Relaxed surfaces of Ca4ZrTi3Si4O20 (P-1)

Miller indices refer to the conventional cell with roughly a = 5.5 Å, b = 7.9 Å, c = 10.0 Å, alpha = 74.9°, beta = 91.2°, gamma = 114.0°. A slab's termination, or an adsorbate's site, needn't be the most stable one. Unless it was free, the lattice is the bulk crystal's, which may come from another functional.

A (11-1) slab (16 Ca, 80 O, 16 Si, 12 Ti and 4 Zr atoms), relaxed in r2SCAN:
128
Lattice="11.2441 0 0 -2.3047 11.106 0 0 0 26.342" pbc="T T F"
O 4.895 5.194 7.546
O 1.277 2.768 7.705
O 6.036 8.403 7.689
O -2.094 10.3 7.762
O 8.32 0.097 8.097
O 1.404 5.62 8.12
O 0.684 10.756 8.094
O 5.395 0.684 8.214
O 8.765 2.92 8.205
O 7.574 5.454 8.188
O 1.924 8.317 8.249
O -1.189 6.321 8.32
Ca 4.041 7.092 8.316
Ca 10.657 1.331 8.403
Ca 3.326 1.963 8.519
Ca 8.247 7.954 8.453
Si 6.037 4.984 8.61
Si 5.798 9.663 8.635
Zr 7.144 1.675 8.664
Si 1.209 4.065 8.654
Ti 2.374 10.098 8.743
Si -0.794 10.289 8.681
Ti 9.18 4.67 8.785
Ti 0.489 7.117 8.766
O 6.133 3.431 9.183
O 4.242 9.514 9.218
O -0.616 8.777 9.296
O -0.265 4.004 9.401
O 2.485 3.858 9.673
O 1.269 0.411 9.785
O 5.684 6.044 9.848
O 6.912 9.49 9.842
O 1.962 10.212 10.537
O 7.409 1.278 10.595
O 8.629 4.715 10.589
O 0.728 6.824 10.564
O 10.08 1.332 10.901
O 3.963 1.728 10.939
O 3.355 7.039 11.025
O 8.411 7.42 10.979
Ti 0.641 0.635 11.593
Zr 2.885 3.436 11.624
Ti 5.095 6.276 11.605
Ti 7.333 9.02 11.617
O 8.936 9.981 11.641
Si 3.918 0.274 11.67
Si 8.661 1.045 11.66
O 1.136 2.408 11.69
Ca 6.465 3.253 11.667
Ca -0.704 3.684 11.706
O 4.599 4.482 11.741
Si 8.36 5.952 11.677
Si 1.912 6.686 11.711
Ca -0.57 8.536 11.7
Ca 4.008 9.429 11.701
O 5.761 8.01 11.807
O 1.846 5.171 12.292
O 6.255 10.642 12.261
O 0.131 11.042 12.268
O 6.926 5.591 12.357
O 8.427 2.255 12.726
O 9.632 5.798 12.676
O 5.101 0.096 12.755
O 1.528 7.848 12.78
O 0.049 0.817 13.562
O 4.394 6.41 13.616
O 7.72 8.569 13.587
O 3.189 2.867 13.666
O 5.895 3.074 13.985
O -0.269 3.494 14.05
O -0.859 8.729 14.074
O 4.261 9.129 14.081
O 7.06 0.654 14.535
Ca 2.147 0.129 14.642
Si -0.335 1.979 14.631
O 8.222 4.183 14.601
Ca 2.281 4.98 14.636
Ca 6.508 10.341 14.641
Ti 7.726 2.389 14.737
Si 4.461 2.713 14.665
Zr 9.936 5.229 14.718
Ca 6.356 5.411 14.675
O 0.441 6.256 14.652
Si 4.16 7.619 14.682
Ti 0.936 8.03 14.749
Si 8.903 8.391 14.672
O 1.58 9.79 14.701
Ti 3.184 10.751 14.725
O 9.466 1.626 15.317
O 4.41 1.245 15.363
O 8.858 6.936 15.403
O 2.741 7.333 15.441
O 5.412 7.386 15.747
O 0.849 1.841 15.777
O 4.192 3.95 15.753
O 8.554 9.559 15.805
O 7.137 2.62 16.493
O 3.605 10.28 16.5
O 0.308 8.254 16.557
O -0.908 4.806 16.669
O 1.842 4.66 16.941
O -0.112 10.994 17.046
O 6.274 10.257 17.124
O 6.688 5.234 17.159
Ti 1.088 1.547 17.576
Ti 3.641 3.995 17.557
Ti 8.142 9.673 17.599
Si 6.784 3.681 17.732
Si 0.368 4.6 17.688
Zr 5.677 6.989 17.678
Si 0.067 9.482 17.661
Si 4.718 10.108 17.707
Ca 9.495 6.702 17.823
Ca 4.574 0.71 17.889
Ca 2.164 7.334 17.939
Ca 8.78 1.573 18.026
O 2.766 2.344 18.022
O 10.897 0.348 18.093
O 4.056 5.745 18.137
O 7.426 7.981 18.128
O 0.173 3.045 18.222
O 5.247 3.211 18.154
O 4.501 8.568 18.245
O -1.412 9.014 18.248
O 0.3 5.897 18.637
O 1.366 9.471 18.58
O 6.785 0.262 18.653
O 7.926 3.47 18.796
